Relaxed structures from a DFT study of interstitial O near the interface of amorphous HfO2 on amorphous InGaZn4O7

They can include metastable forms and reference structures, such as a clean host or a free molecule. Learned potentials proposed many of the starting structures, and made any amorphous part.

A periodic cell (Ga11Hf40In11O158Zn44, charge +1, net moment 1 μB), relaxed in r2SCAN:
264
Lattice="11 0 0 0 11 0 0 0 26.5684" pbc="T T T"
O 4.382 8.605 0.144
O 10.946 7.105 0.547
O 2.941 6.465 0.675
In 1.487 2.495 0.839
O 6.777 8.958 0.909
O 9.721 9.487 0.866
Zn 7.348 7.101 1.11
Zn 0.162 10.771 1.054
O 6.191 5.537 1.308
Zn 5.934 1.775 1.399
O 1.286 4.452 1.473
Zn 2.857 8.352 1.463
O 1.865 9.952 1.495
O 5.184 10.968 1.522
In 7.999 10.501 1.576
O 10.883 1.553 2.021
Zn 4.445 6.011 1.951
Zn 3.34 0.044 2.137
Zn 10.189 7.929 2.166
O 7.823 1.425 2.321
O 2.655 1.847 2.457
Zn 5.546 9.137 2.506
O 5.453 3.213 2.572
O 8.944 4.115 2.635
Zn 6.969 4.352 2.663
Ga 9.328 2.349 2.759
O 8.449 7.245 2.768
O 4.257 7.789 2.865
Zn 1.51 5.167 3.204
O 3.489 5.398 3.587
O 0.153 6.508 3.631
O 7.073 9.94 3.57
Zn 1.016 1.831 3.701
In 3.774 3.198 3.707
O 10.281 9.174 3.896
O 4.035 10.574 3.99
In 9.101 5.691 4.084
Zn 5.832 0.253 4.347
O 1.762 3.507 4.425
Zn 8.235 8.655 4.401
O 9.99 1.878 4.503
O 2.221 8.358 4.541
O 7.154 4.868 4.586
Ga 3.642 7.033 4.578
Ga 0.437 7.961 4.741
Zn 10.163 10.941 4.697
O 5.067 2.057 5.016
O 1.307 0.296 5.077
Ga 2.772 10.031 5.136
Zn 6.419 3.351 5.426
O 8.336 7.19 5.644
O 5.09 7.364 5.679
O 10.106 4.954 5.834
Zn 1.092 4.673 5.88
Zn 6.595 6.143 6.035
Zn 9.607 3.066 6.086
O 8.957 10.419 6.12
O 2.418 6.099 6.18
O 6.056 10.847 6.357
Ga 1.234 1.347 6.624
O 0.152 7.949 6.558
O 7.814 2.424 6.718
Zn 5.433 8.983 6.665
Zn 4.722 1.297 6.75
O 5.444 4.508 6.83
Ga 7.728 0.509 6.929
O 0.503 2.985 6.913
O 3.324 9.489 6.853
Zn 3.792 5.312 7.314
In 9.549 6.568 7.287
O 2.903 1.137 7.397
Zn 10.242 9.57 7.355
Zn 2.06 7.694 7.483
O 0.218 0.264 7.726
O 7.737 5.498 7.925
O 6.45 8.357 8.266
In 6.667 3.644 8.371
Ga 2.697 10.457 8.431
O 5.289 2.031 8.477
O 7.74 0.292 8.747
Zn 0.743 3.893 8.686
O 10.77 5.569 8.708
O 3.621 6.924 8.657
O 9.46 8.39 8.742
O 2.716 4.157 8.784
O 1.552 9.054 8.871
Zn 3.378 2.357 9.18
Zn 4.723 8.379 9.327
Ga 0.304 0.937 9.449
In 6.855 6.49 9.508
O 4.256 10.25 9.546
Zn 5.779 0.585 9.641
O 2.111 0.769 9.843
O 10.782 2.623 9.806
In 7.767 9.372 9.766
O 5.486 4.911 9.979
In 3.483 5.562 10.246
In 10.99 8.946 10.301
Zn 8.315 1.356 10.423
O 7.417 3.111 10.383
Ga 10.325 5.894 10.432
O 10.145 10.896 10.374
O 6.13 8.009 10.762
O 8.477 6.128 10.852
O 4.182 2.062 11.009
O 0.515 7.109 11.101
O 6.936 10.992 11.098
Zn 5.628 3.375 11.335
O 8.965 8.887 11.492
In 3.347 10.85 11.464
O 2.319 4.231 11.577
Zn 8.437 4.267 11.607
O 10.423 4.561 11.733
Zn 10.83 2.656 11.764
O 3.711 6.952 11.829
O 1.58 9.768 11.937
Zn 2.05 7.887 12.162
Zn 9.433 10.65 12.227
O 9.123 1.63 12.285
Zn 2.88 2.42 12.428
Ga 5.198 7.901 12.414
Zn 8.314 7.393 12.505
O 4.729 9.675 12.567
O 2.053 4.947 12.743
Zn 6.376 10.776 12.927
O 1.058 1.813 12.962
O 5.141 4.044 13.136
Zn 0.212 5.637 13.216
O 3.778 0.869 13.415
O 6.541 7.045 13.362
O 8.171 4.12 13.534
Zn 1.042 10.859 13.686
O 6.553 1.62 13.786
Ga 8.287 2.295 13.846
O 1.333 7.234 13.821
Zn 6.51 5.114 13.921
O 9.558 6.666 13.886
O 10.174 10.026 13.888
Zn 3.636 4.97 13.963
O 2.985 3.085 14.346
O 7.105 9.604 14.308
Zn 10.69 8.21 14.395
Zn 4.082 10.2 14.596
Hf 4.849 2.183 14.747
O 10.826 4.244 14.72
O 4.47 8.175 14.756
O 2.17 9.77 14.921
Hf 1.105 2.707 14.978
O 9.281 1.544 15.193
Hf 9.22 5.271 15.427
Hf 8.699 10.36 15.376
Hf 2.532 7.739 15.45
Hf 6.465 7.867 15.515
O 0.929 0.889 15.606
O 2.994 5.761 15.559
O 7.212 5.912 15.591
O 4.742 0.642 16.023
O 5.037 3.764 16.03
O 8.459 8.341 16.077
O 8.136 3.772 16.241
O 0.605 7.985 16.196
O 7.491 0.487 16.548
O 10.195 10.03 16.633
O 1.82 3.308 16.785
Hf 1.268 10.3 16.884
O 5.335 6.545 17.035
O 5.864 9.092 17.023
Hf 8.701 2.076 17.239
Hf 3.328 4.643 17.249
O 9.781 6.051 17.172
O 2.864 8.783 17.224
Hf 6.553 4.725 17.395
Hf 10.049 8.064 17.489
Hf 5.83 0.061 17.707
O 1.92 0.714 18.084
O 10.216 3.532 18.058
Hf 4.448 7.919 18.206
O 10.127 1.047 18.304
O 7.213 2.861 18.345
O 2.961 6.257 18.407
Hf 0.87 2.315 18.515
O 4.869 4.242 18.528
O 7.639 5.796 18.746
O 0.267 9.422 18.666
O 8.688 8.672 18.916
O 7.475 0.284 19.013
O 4.723 9.862 18.994
O 5.057 1.474 19.216
O 2.298 3.821 19.191
Hf 9.521 5.104 19.214
O 0.279 6.873 19.358
Hf 9.345 10.6 19.582
O 5.598 7.41 19.851
Hf 4.158 3.213 20.129
Hf 1.799 5.675 20.149
Hf 7.185 1.978 20.333
Hf 7.624 7.694 20.319
O 8.623 3.631 20.391
Hf 1.033 8.764 20.389
O 0.611 1.998 20.514
O 2.365 10.311 20.563
Hf 4.324 10.955 20.578
O 10.918 4.668 20.743
O 2.7 7.563 20.714
O 8.965 1.12 20.852
O 8.947 6.401 20.945
O 5.874 3.404 21.119
O 10.852 10.339 21.07
O 3.31 1.66 21.203
O 3.534 4.961 21.223
O 8.328 9.511 21.29
O 6.137 0.51 21.439
Hf 9.995 2.737 21.582
Hf 4.663 7.37 21.696
Hf 1.554 0.71 21.853
O 4.677 9.437 21.917
O 10.933 7.972 22.069
O 6.682 7.986 22.177
O 1.372 5.904 22.344
Hf 10.179 5.9 22.502
O 5.736 5.873 22.643
O 7.832 2.523 22.674
Hf 6.567 10.037 22.733
O 1.691 3.212 22.942
Hf 9.867 9.854 22.862
O 10.811 1.144 22.954
Hf 6.519 4.058 22.984
O 1.608 9.712 23.009
O 10.272 3.936 23.213
Hf 2.912 4.635 23.172
O 3.559 7.263 23.39
O 8.254 5.474 23.455
Hf 1.533 7.698 23.455
O 4.603 3.463 23.631
O 8.263 10.871 23.573
O 2.358 0.969 23.786
O 8.827 8.242 23.779
Hf 7.087 7.068 24.109
O 5.709 0.578 24.236
Hf 0.511 2.454 24.5
O 10.946 6.713 24.476
O 6.046 8.881 24.518
Hf 7.739 1.497 24.659
O 10.758 9.673 24.748
Hf 4.05 1.861 24.854
Zn 9.117 4.133 24.915
O 2.443 5.655 24.878
O 7.163 3.565 24.98
Hf 1.827 10.414 25.008
O 9.523 2.086 25.123
O 5.58 6.1 25.261
O 2.129 8.396 25.284
Hf 3.89 7.145 25.49
O 2.383 2.91 25.564
Hf 9.841 8.086 25.644
O 10.964 4.097 25.742
O 3.648 0.015 25.783
O 8.179 6.987 25.911
O 0.809 0.873 26.05
Hf 5.547 10.169 26.073
O 7.266 0.397 26.33
Zn 5.89 4.388 26.271
O 5.09 2.595 26.38
Hf 1.078 5.624 26.415

A periodic cell (Ga11Hf40In11O158Zn44), relaxed in r2SCAN:
264
Lattice="11 0 0 0 11 0 0 0 26.5684" pbc="T T T"
O 4.389 8.6 0.143
O 10.953 7.106 0.556
O 2.947 6.458 0.667
In 1.476 2.504 0.835
O 6.773 8.947 0.91
O 9.712 9.482 0.876
Zn 0.145 10.774 1.042
Zn 7.345 7.088 1.108
O 6.174 5.532 1.311
Zn 5.908 1.774 1.432
O 1.865 9.951 1.424
O 1.286 4.46 1.47
Zn 2.857 8.345 1.462
O 5.179 10.959 1.528
In 7.984 10.49 1.591
O 10.863 1.555 2.014
Zn 4.428 5.997 1.972
Zn 3.325 0.035 2.127
Zn 10.164 7.915 2.176
O 7.805 1.423 2.311
O 2.633 1.837 2.455
Zn 5.534 9.104 2.499
O 5.419 3.219 2.594
O 8.915 4.108 2.655
Zn 6.942 4.351 2.672
Ga 9.306 2.343 2.763
O 8.425 7.237 2.774
O 4.229 7.775 2.877
Zn 1.471 5.153 3.214
O 3.451 5.385 3.596
O 0.115 6.484 3.646
O 7.04 9.93 3.57
Zn 0.992 1.81 3.698
In 3.734 3.188 3.724
O 10.263 9.153 3.899
O 3.967 10.556 3.988
In 9.054 5.692 4.105
Zn 5.767 0.191 4.369
O 1.718 3.492 4.426
O 9.962 1.855 4.502
O 2.183 8.33 4.548
Zn 8.207 8.681 4.456
O 7.107 4.861 4.601
Ga 3.599 7.003 4.614
Zn 10.143 10.92 4.704
Ga 0.402 7.933 4.761
O 5.021 2.02 5.013
O 1.265 0.274 5.073
Ga 2.729 10.001 5.155
Zn 6.357 3.332 5.397
O 8.281 7.179 5.652
O 5.043 7.358 5.696
O 10.053 4.936 5.85
Zn 1.052 4.663 5.897
Zn 9.569 3.042 6.084
Zn 6.525 6.129 6.058
O 8.878 10.355 6.068
O 2.386 6.068 6.213
O 5.979 10.797 6.369
Ga 1.183 1.328 6.621
O 0.093 7.922 6.57
O 7.767 2.381 6.688
Zn 4.676 1.279 6.754
O 5.352 4.473 6.812
Zn 5.306 8.931 6.799
Ga 7.664 0.456 6.899
O 0.467 2.976 6.916
O 3.257 9.46 6.878
In 9.468 6.558 7.303
Zn 10.178 9.547 7.349
O 2.853 1.103 7.378
Zn 3.729 5.288 7.454
Zn 1.991 7.629 7.55
O 0.076 0.286 7.675
O 7.635 5.518 7.928
In 6.629 3.628 8.306
O 6.275 8.305 8.378
O 5.244 2.008 8.486
Ga 2.652 10.419 8.469
O 7.67 0.22 8.709
Zn 0.668 3.897 8.699
O 10.713 5.586 8.707
O 9.372 8.386 8.737
O 3.491 6.85 8.761
O 2.619 4.136 8.871
O 1.441 9.054 8.857
Zn 3.279 2.325 9.135
Ga 0.225 0.943 9.402
Zn 5.741 0.48 9.558
In 6.717 6.457 9.559
Zn 4.55 8.282 9.635
O 4.182 10.216 9.602
O 2.014 0.743 9.785
O 10.697 2.62 9.796
In 7.676 9.326 9.807
O 5.36 4.862 9.958
O 7.434 3.098 10.288
In 10.892 8.969 10.291
Zn 8.308 1.325 10.376
In 3.33 5.51 10.441
Ga 10.258 5.917 10.427
O 10.057 10.939 10.356
O 8.413 6.121 10.842
O 6.2 8.022 10.885
O 4.002 2.057 10.968
O 6.905 0.031 11.079
Zn 5.6 3.187 11.072
O 0.439 7.141 11.121
In 3.314 0.009 11.522
O 8.972 8.92 11.498
Zn 8.38 4.257 11.596
O 3.728 7.323 11.575
O 10.377 4.557 11.694
Zn 10.774 2.649 11.757
O 1.538 9.884 11.939
O 2.274 4.687 12.071
Zn 2.019 8.025 12.095
O 9.065 1.65 12.298
Zn 9.437 10.682 12.25
Zn 2.788 2.742 12.383
Zn 8.336 7.406 12.49
Ga 5.191 8.013 12.549
O 4.746 9.816 12.598
Zn 6.419 10.824 12.934
O 1.036 1.892 12.967
O 5.23 3.553 12.961
O 4.926 5.013 13.034
Zn 0.416 5.564 13.031
O 6.625 7.189 13.427
O 3.677 0.982 13.474
O 8.118 4.154 13.534
O 1.491 7.13 13.727
Zn 1.065 10.929 13.687
Zn 3.124 5.178 13.809
O 9.624 6.676 13.836
O 6.553 1.58 13.889
Ga 8.247 2.324 13.868
O 10.221 10.021 13.883
Zn 6.551 5.245 14
Zn 10.778 8.174 14.296
O 7.156 9.672 14.338
O 2.955 3.267 14.392
O 10.923 4.305 14.631
O 4.508 8.173 14.648
Zn 4.09 10.288 14.566
Hf 4.789 2.214 14.727
O 2.201 9.786 14.894
Hf 1.127 2.73 14.979
O 9.319 1.586 15.18
Hf 9.303 5.309 15.369
Hf 2.591 7.782 15.423
Hf 8.762 10.395 15.378
Hf 6.542 7.919 15.512
O 0.968 0.898 15.603
O 2.945 5.808 15.615
O 7.311 5.978 15.638
O 4.742 0.669 16.049
O 5.094 3.816 16.003
O 0.632 8.004 16.106
O 8.504 8.39 16.096
O 8.204 3.812 16.221
O 7.554 0.501 16.581
O 10.249 10.059 16.651
O 1.838 3.313 16.814
Hf 1.314 10.314 16.864
O 5.368 6.571 17.014
O 5.867 9.121 17.001
O 9.849 6.066 17.132
Hf 8.748 2.117 17.22
Hf 3.365 4.651 17.217
O 2.905 8.775 17.201
Hf 6.597 4.742 17.369
Hf 10.108 8.076 17.46
Hf 5.854 0.08 17.686
O 1.948 0.717 18.091
O 10.259 3.551 18.053
Hf 4.482 7.918 18.199
O 10.146 1.068 18.316
O 7.247 2.867 18.323
O 3.017 6.251 18.436
Hf 0.904 2.32 18.521
O 4.911 4.254 18.515
O 0.357 9.392 18.637
O 7.691 5.816 18.732
O 8.758 8.666 18.92
O 7.48 0.266 19.044
O 4.741 9.875 18.984
O 5.091 1.489 19.218
O 2.33 3.819 19.21
Hf 9.57 5.127 19.199
O 0.297 6.845 19.347
Hf 9.355 10.614 19.573
O 5.633 7.418 19.848
Hf 4.194 3.224 20.112
Hf 1.835 5.674 20.146
Hf 7.21 1.984 20.321
Hf 7.662 7.698 20.31
O 8.655 3.633 20.373
Hf 1.062 8.771 20.387
O 0.633 2 20.522
O 2.393 10.313 20.581
Hf 4.355 10.962 20.573
O 10.941 4.668 20.75
O 2.717 7.566 20.73
O 8.983 1.121 20.857
O 8.97 6.399 20.95
O 5.905 3.411 21.119
O 10.871 10.337 21.055
O 3.337 1.668 21.195
O 3.57 4.971 21.231
O 8.351 9.512 21.292
O 6.158 0.521 21.448
Hf 10.012 2.743 21.577
Hf 4.693 7.365 21.693
Hf 1.582 0.721 21.855
O 4.709 9.435 21.906
O 10.955 7.966 22.066
O 6.711 7.982 22.174
O 1.397 5.897 22.348
Hf 10.204 5.896 22.499
O 7.862 2.53 22.676
O 5.763 5.873 22.65
Hf 6.595 10.035 22.726
O 1.715 3.196 22.935
Hf 9.9 9.857 22.862
O 10.832 1.136 22.954
Hf 6.543 4.054 22.988
O 1.601 9.713 23.02
O 10.298 3.932 23.215
Hf 2.932 4.623 23.169
O 3.588 7.275 23.391
Hf 1.56 7.693 23.448
O 8.28 5.472 23.459
O 4.624 3.458 23.636
O 8.288 10.873 23.568
O 2.377 0.959 23.794
O 8.85 8.244 23.781
Hf 7.109 7.067 24.105
O 5.728 0.579 24.238
Hf 0.527 2.45 24.496
O 10.97 6.715 24.481
O 6.068 8.881 24.515
Hf 7.758 1.49 24.664
O 10.764 9.684 24.767
Hf 4.066 1.857 24.86
Zn 9.134 4.129 24.914
O 2.463 5.652 24.869
O 7.178 3.558 24.985
Hf 1.838 10.409 25.025
O 9.541 2.081 25.124
O 5.601 6.098 25.261
O 2.14 8.388 25.281
Hf 3.908 7.138 25.489
O 2.396 2.908 25.563
Hf 9.854 8.088 25.648
O 10.982 4.095 25.742
O 3.666 0.011 25.782
O 8.192 6.989 25.914
O 0.817 0.88 26.051
Hf 5.561 10.164 26.073
O 7.286 0.373 26.323
Zn 5.899 4.381 26.271
O 5.099 2.587 26.391
Hf 1.089 5.634 26.407

A periodic cell (Ga11Hf40In11O158Zn44, charge -1, net moment 1 μB), relaxed in r2SCAN:
264
Lattice="11 0 0 0 11 0 0 0 26.5684" pbc="T T T"
O 4.38 8.607 0.133
O 10.947 7.093 0.557
O 2.949 6.455 0.656
In 1.425 2.499 0.839
O 6.763 8.95 0.918
O 9.702 9.467 0.885
Zn 7.345 7.093 1.129
Zn 0.13 10.768 1.058
O 6.181 5.525 1.316
Zn 5.918 1.776 1.42
O 1.861 9.944 1.404
O 1.277 4.463 1.459
Zn 2.864 8.343 1.465
O 5.17 10.967 1.517
In 7.981 10.488 1.602
O 10.832 1.544 2.023
Zn 4.431 5.99 1.964
Zn 3.314 0.04 2.111
Zn 10.159 7.891 2.188
O 7.797 1.408 2.354
O 2.604 1.83 2.449
Zn 5.529 9.118 2.523
O 5.412 3.21 2.585
O 8.903 4.08 2.715
Zn 6.933 4.349 2.7
O 8.429 7.213 2.791
Ga 9.294 2.315 2.864
O 4.239 7.762 2.874
Zn 1.46 5.143 3.21
O 3.448 5.381 3.586
O 7.044 9.926 3.584
Zn 0.976 1.816 3.717
In 3.718 3.182 3.705
O 0.11 6.462 3.672
O 10.303 9.145 3.884
O 3.99 10.512 3.951
In 9.043 5.662 4.157
Zn 5.764 0.238 4.342
O 1.715 3.505 4.419
Zn 8.235 8.685 4.478
O 10.042 1.837 4.56
O 7.057 4.882 4.618
Ga 3.615 6.983 4.612
O 2.203 8.31 4.552
Zn 10.181 10.907 4.718
Ga 0.417 7.922 4.765
O 4.953 2.024 5.014
O 1.317 0.262 5.089
Ga 2.762 9.988 5.147
Zn 6.326 3.33 5.419
O 8.317 7.171 5.661
O 5.05 7.312 5.717
Zn 1.051 4.662 5.904
O 10.049 4.907 5.905
Zn 6.559 6.115 6.128
O 8.925 10.241 6.054
O 2.422 6.055 6.247
O 7.688 2.138 6.261
O 5.949 10.753 6.322
Zn 9.546 3.01 6.355
Ga 1.243 1.344 6.62
O 0.138 7.912 6.579
Zn 5.345 8.922 6.725
Ga 7.667 0.351 6.808
Zn 4.747 1.308 6.789
O 5.411 4.442 6.914
O 3.276 9.435 6.875
O 0.569 2.994 6.953
In 9.495 6.556 7.328
O 2.909 1.102 7.387
Zn 10.263 9.556 7.367
Zn 3.765 5.277 7.467
Zn 2.027 7.664 7.537
O 0.128 0.32 7.689
O 7.623 5.617 7.953
O 8.689 2.764 8.238
O 6.341 8.324 8.337
In 6.716 3.655 8.447
O 5.292 2.031 8.527
Ga 2.699 10.454 8.453
O 7.654 0.158 8.631
Zn 0.701 3.915 8.717
O 9.433 8.392 8.742
O 10.721 5.58 8.752
O 3.505 6.919 8.837
O 1.473 9.102 8.849
O 2.667 4.168 8.876
Zn 3.371 2.375 9.187
Ga 0.294 0.966 9.422
Zn 4.651 8.373 9.444
Zn 5.84 0.515 9.571
In 6.733 6.477 9.609
O 4.249 10.273 9.57
O 2.095 0.776 9.806
In 7.731 9.34 9.766
O 10.899 2.645 9.934
O 5.351 4.937 10.043
Zn 8.38 1.504 10.13
In 10.929 8.983 10.297
O 10.097 10.943 10.325
In 3.313 5.524 10.438
O 7.329 3.167 10.544
Ga 10.293 5.931 10.476
O 8.441 6.156 10.882
O 6.098 8.047 10.858
O 7.052 0.059 11.062
O 4.019 2.186 11.07
O 0.54 7.152 11.071
Zn 5.567 3.386 11.382
In 3.384 0.072 11.492
O 8.965 8.901 11.484
Zn 8.419 4.309 11.68
O 10.421 4.606 11.779
Zn 10.815 2.679 11.871
O 1.637 9.87 11.898
O 2.28 4.668 12.101
O 3.739 6.96 12.066
Zn 2.099 8.011 12.069
Zn 9.279 10.731 12.159
O 9.11 1.704 12.25
Zn 2.729 2.732 12.469
Zn 8.287 7.424 12.526
O 4.76 9.834 12.521
Ga 5.183 8.039 12.55
Zn 6.413 10.863 12.889
Zn 0.567 5.589 13.069
O 1.012 1.86 13.173
O 5.144 4.096 13.164
O 6.522 7.097 13.442
O 3.74 1.014 13.469
Zn 1.02 10.879 13.548
O 8.19 4.185 13.618
Zn 3.514 5.227 13.581
O 1.386 7.308 13.715
O 6.546 1.681 13.753
Ga 8.278 2.335 13.811
O 10.186 10.086 13.802
O 9.552 6.743 13.864
Zn 6.47 5.136 14.046
Zn 10.71 8.238 14.298
O 7.173 9.668 14.272
O 2.99 3.291 14.437
Zn 4.069 10.4 14.629
Hf 4.841 2.328 14.68
O 10.991 4.416 14.683
O 4.487 8.409 14.708
O 2.078 10.037 14.994
O 9.274 1.569 15.149
Hf 1.164 2.862 15.1
Hf 9.287 5.356 15.352
O 3.134 5.952 15.36
Hf 2.54 7.887 15.364
Hf 8.761 10.412 15.353
Hf 6.522 7.941 15.513
O 7.282 5.991 15.646
O 4.799 0.805 16.044
O 5.208 3.901 15.972
O 0.625 7.92 16.105
O 8.474 8.422 16.103
O 0.788 1.331 16.239
O 8.255 3.84 16.259
O 7.585 0.487 16.603
O 10.306 10.05 16.555
O 1.972 3.579 16.863
O 5.309 6.588 16.991
O 5.88 9.148 17.013
Hf 1.321 10.434 16.991
Hf 3.519 4.871 17.06
Hf 8.809 2.121 17.209
O 9.805 6.09 17.153
O 2.884 8.847 17.172
Hf 6.651 4.73 17.392
Hf 10.116 8.098 17.44
Hf 5.867 0.129 17.695
O 10.287 3.548 18.061
Hf 4.46 7.985 18.18
O 2.119 0.703 18.283
O 7.273 2.849 18.306
O 10.136 1.031 18.351
Hf 0.986 2.326 18.408
O 3.001 6.303 18.38
O 4.909 4.283 18.477
O 0.371 9.412 18.622
O 7.68 5.845 18.759
O 8.774 8.677 18.926
O 4.716 9.923 18.959
O 7.444 0.26 19.078
O 5.102 1.522 19.225
Hf 9.579 5.141 19.191
O 2.278 3.791 19.337
O 0.293 6.86 19.339
Hf 9.325 10.632 19.603
O 5.615 7.452 19.822
Hf 4.17 3.242 20.068
Hf 1.825 5.663 20.133
Hf 7.189 2.001 20.34
Hf 7.653 7.699 20.294
O 8.652 3.642 20.363
Hf 1.045 8.761 20.389
O 0.617 1.987 20.469
O 2.388 10.289 20.627
Hf 4.337 10.979 20.571
O 10.93 4.692 20.744
O 2.705 7.574 20.712
O 8.957 1.133 20.883
O 8.964 6.409 20.947
O 5.881 3.437 21.107
O 10.853 10.329 21.056
O 3.334 1.679 21.194
O 3.594 5.036 21.214
O 8.327 9.514 21.305
O 6.134 0.53 21.458
Hf 10.039 2.746 21.53
Hf 4.678 7.35 21.672
Hf 1.566 0.743 21.823
O 4.708 9.431 21.88
O 10.944 7.96 22.063
O 6.7 7.966 22.162
O 1.393 5.901 22.334
Hf 10.191 5.895 22.495
O 7.807 2.522 22.673
O 5.74 5.876 22.663
Hf 6.585 10.026 22.712
O 10.825 1.154 22.931
O 1.72 3.214 22.923
Hf 9.895 9.851 22.872
Hf 6.519 4.053 22.989
O 1.555 9.711 23.039
Hf 2.939 4.641 23.144
O 10.291 3.927 23.19
O 3.582 7.298 23.382
Hf 1.551 7.692 23.448
O 8.269 5.47 23.456
O 4.609 3.456 23.635
O 8.277 10.865 23.571
O 2.344 0.966 23.793
O 8.847 8.232 23.779
Hf 7.098 7.067 24.103
O 5.716 0.577 24.249
Hf 0.522 2.451 24.477
O 10.964 6.711 24.481
O 6.065 8.883 24.509
Hf 7.742 1.49 24.653
O 10.734 9.693 24.787
Hf 4.042 1.861 24.863
Zn 9.126 4.121 24.895
O 2.464 5.654 24.852
O 7.17 3.561 24.987
Hf 1.815 10.41 25.03
O 9.532 2.083 25.097
O 5.592 6.101 25.266
O 2.121 8.384 25.284
Hf 3.904 7.146 25.481
O 2.377 2.903 25.575
O 10.973 4.097 25.727
Hf 9.844 8.082 25.657
O 3.651 0.01 25.774
O 8.177 6.995 25.919
O 0.792 0.878 26.053
Hf 5.556 10.171 26.071
O 7.28 0.389 26.335
Zn 5.899 4.382 26.277
O 5.087 2.59 26.386
Hf 1.088 5.63 26.393
